Relaxed structures from a DFT study of atomic N adsorbed on Mo/Si-terminated tetragonal MoSi2(110)

They can include metastable forms and reference structures, such as a clean host or a free molecule. Learned potentials proposed many of the starting structures, and made any amorphous part.

A slab (Mo28NSi56), relaxed in rev-vdW-DF2 with the first 42 atoms held:
85
Lattice="12.0174 0 0 -6.0044 10.4182 0 0 0 20" pbc="T T F"
Si 10.746 0.245 6
Mo 8.155 0.744 6
Si 5.564 1.243 6
Si 3.021 1.733 6
Mo 0.43 2.232 6
Si 9.857 2.732 6
Si 7.314 3.222 6
Mo 4.723 3.721 6
Si 2.132 4.22 6
Si -0.411 4.71 6
Mo -3.002 5.209 6
Si 6.424 5.708 6
Si 3.881 6.198 6
Mo 1.29 6.697 6
Si -1.301 7.197 6
Si -3.844 7.686 6
Mo 5.583 8.186 6
Si 2.992 8.685 6
Si 0.449 9.175 6
Mo -2.142 9.674 6
Si -4.733 10.173 6
Mo 0 0 8.274
Si 9.426 0.499 8.274
Si 6.884 0.989 8.274
Mo 4.293 1.488 8.274
Si 1.702 1.988 8.274
Si -0.841 2.477 8.274
Mo 8.585 2.977 8.274
Si 5.994 3.476 8.274
Si 3.451 3.966 8.274
Mo 0.86 4.465 8.274
Si -1.731 4.964 8.274
Si 7.744 5.454 8.274
Mo 5.153 5.953 8.274
Si 2.562 6.452 8.274
Si 0.019 6.942 8.274
Mo -2.572 7.441 8.274
Si 6.854 7.941 8.274
Si 4.312 8.431 8.274
Mo 1.721 8.93 8.274
Si -0.871 9.429 8.274
Si -3.413 9.919 8.274
Mo 8.152 0.733 10.511
Mo 0.435 2.248 10.511
Mo 4.724 3.722 10.523
Mo 9.011 5.207 10.539
Mo 1.292 6.699 10.512
Mo 5.589 8.192 10.539
Mo -2.142 9.676 10.523
Si 10.743 0.256 10.562
Si 5.562 1.236 10.565
Si 3.025 1.744 10.565
Si 9.861 2.725 10.561
Si 7.314 3.201 10.564
Si 2.136 4.226 10.564
Si -0.414 4.717 10.577
Si 6.43 5.701 10.564
Si 3.884 6.199 10.568
Si -1.3 7.199 10.567
Si -3.847 7.698 10.564
Si 2.997 8.682 10.577
Si 0.447 9.173 10.565
Si -4.731 10.197 10.564
Mo -0.021 0.053 12.716
Mo 4.295 1.493 12.716
Mo 8.611 2.933 12.716
Mo 0.879 4.496 12.719
Mo 5.21 5.954 12.718
Mo -2.624 7.449 12.718
Mo 1.706 8.907 12.719
Si 9.396 0.448 12.821
Si 6.907 0.982 12.818
Si 1.682 2.003 12.818
Si -0.807 2.538 12.821
Si 5.971 3.444 12.841
Si 3.495 4.008 12.825
Si 7.778 5.23 12.827
Si 2.582 6.443 12.799
Si 0.003 6.96 12.799
Si 6.825 8.174 12.824
Si -0.91 9.396 12.825
Si -3.385 9.96 12.841
Si -1.735 4.951 12.885
Si 4.32 8.452 12.885
N 7.301 6.703 13.631

A slab (Mo28NSi56), relaxed in rev-vdW-DF2 with the first 42 atoms held:
85
Lattice="12.0174 0 0 -6.0044 10.4182 0 0 0 20" pbc="T T F"
Si 10.746 0.245 6
Mo 8.155 0.744 6
Si 5.564 1.243 6
Si 3.021 1.733 6
Mo 0.43 2.232 6
Si 9.857 2.732 6
Si 7.314 3.222 6
Mo 4.723 3.721 6
Si 2.132 4.22 6
Si -0.411 4.71 6
Mo -3.002 5.209 6
Si 6.424 5.708 6
Si 3.881 6.198 6
Mo 1.29 6.697 6
Si -1.301 7.197 6
Si -3.844 7.686 6
Mo 5.583 8.186 6
Si 2.992 8.685 6
Si 0.449 9.175 6
Mo -2.142 9.674 6
Si -4.733 10.173 6
Mo 0 0 8.274
Si 9.426 0.499 8.274
Si 6.884 0.989 8.274
Mo 4.293 1.488 8.274
Si 1.702 1.988 8.274
Si -0.841 2.477 8.274
Mo 8.585 2.977 8.274
Si 5.994 3.476 8.274
Si 3.451 3.966 8.274
Mo 0.86 4.465 8.274
Si -1.731 4.964 8.274
Si 7.744 5.454 8.274
Mo 5.153 5.953 8.274
Si 2.562 6.452 8.274
Si 0.019 6.942 8.274
Mo -2.572 7.441 8.274
Si 6.854 7.941 8.274
Si 4.312 8.431 8.274
Mo 1.721 8.93 8.274
Si -0.871 9.429 8.274
Si -3.413 9.919 8.274
Mo 8.153 0.748 10.53
Mo 0.431 2.233 10.524
Mo 4.722 3.723 10.506
Mo 9.015 5.206 10.506
Mo 1.289 6.696 10.524
Mo 5.584 8.182 10.53
Si 0.459 9.172 10.537
Mo -2.142 9.674 10.529
Si -4.743 10.175 10.537
Si 10.743 0.245 10.576
Si 5.563 1.246 10.579
Si 3.022 1.736 10.578
Si 9.857 2.733 10.574
Si 7.312 3.224 10.564
Si 2.134 4.218 10.566
Si -0.414 4.711 10.566
Si 6.426 5.705 10.565
Si 3.881 6.195 10.574
Si -1.302 7.193 10.578
Si -3.843 7.682 10.578
Si 2.995 8.684 10.576
Mo 4.286 1.457 12.745
Mo 8.582 3.008 12.719
Mo 0.86 4.464 12.714
Mo 5.155 5.921 12.719
Mo -2.566 7.472 12.745
Mo 1.718 8.931 12.722
Mo -6.002 10.415 12.722
Si 9.385 0.512 12.85
Si -0.81 2.471 12.835
Si 5.958 3.452 12.797
Si 3.477 3.936 12.796
Si -1.758 4.992 12.796
Si 7.78 5.476 12.797
Si 2.531 6.458 12.835
Si 4.352 8.416 12.85
Si -0.779 9.413 12.807
Si -3.506 9.934 12.805
Si 6.916 0.993 12.859
Si 1.667 1.992 12.851
Si 0.053 6.937 12.851
Si 6.821 7.936 12.859
N -2.143 9.673 13.914
